Rh7Ge (Pmm2)

Rh7Ge was derived from Co7Ge (Pmm2; itself a constructed crystal) by replacing Co by Rh.

How was it computed?
The geometry is from PBEsol (GPAW, 650 eV cutoff) under symmetry constraints. Single-point runs followed with MS1 (VASP). Values from the machine-learned potential MACE-MPA-0 follow a separate relaxation.

Computing times, on virtual CPUs of a shared Intel Xeon server
Method | k-points | One run
PBEsol (GPAW) | 9×7×8 | 2.2 min on 8 CPUs
r2SCAN (VASP) | 9×7×8 | not given
MS1 (VASP) | 9×7×8 | not given
MACE-MPA-0 | n/a | under 1 s on 1 CPU
PBEsol+DMFT (w2dynamics) | 8×8×6 | not given
One run is the wall time to compute the 8-atom cell from scratch, at fixed geometry with those k-points, plus any analysis of its bands, orbitals and charges, which differs between methods. DMFT's k-points and times are for primitive cells, which can have fewer atoms, and one run covers its bands and all the iterations of its loop.

MS1 is a meta-GGA “made simple”, with one fitted parameter. The density of states is a broadened average over interpolated bands, and can be 20% or more from the value at the Fermi level itself.

Where are the atoms?
data_Rh7Ge
_symmetry_space_group_name_H-M 'Pmm2'
_symmetry_Int_Tables_number 25
_cell_length_a 4.36
_cell_length_b 5.412
_cell_length_c 4.652
_cell_angle_alpha 90
_cell_angle_beta 90
_cell_angle_gamma 90
loop_
_atom_site_label
_atom_site_fract_x
_atom_site_fract_y
_atom_site_fract_z
Rh1 0 0 0.0042
Rh2 0 0.5 0.0053
Rh3 0.5 0 0.6697
Rh4 0 0.2472 0.4985
Rh5 0.5 0.2476 0.1637
Ge1 0.5 0.5 0.6647

What is known of its stability?
At 0 K, MACE-MPA-0 finds no imaginary vibration in a supercell of 64 atoms.

What does the calculation predict?
Property | Method and value
Formation energy (eV/atom) | PBEsol gives −0.097, MACE-MPA-0 gives −0.092
Volume per atom (Å³) | PBEsol gives 13.72, MACE-MPA-0 gives 14.13
Bulk modulus (GPa) | MACE-MPA-0 gives 258
Density of states at E_F (states/eV per atom) | PBEsol gives 1.26, MS1 gives 1.13

It has no band gap in PBEsol, and the states at the Fermi level are mainly Rh d. Dynamical mean-field theory (PBEsol+DMFT in w2dynamics; U = 4.5 eV and J = 0.67 eV on Rh d) describes the paramagnet at 600 K. Such results depend on U and J. The paramagnet is a Fermi liquid. It has a mass enhancement of 1.2 and no large unscreened d moment.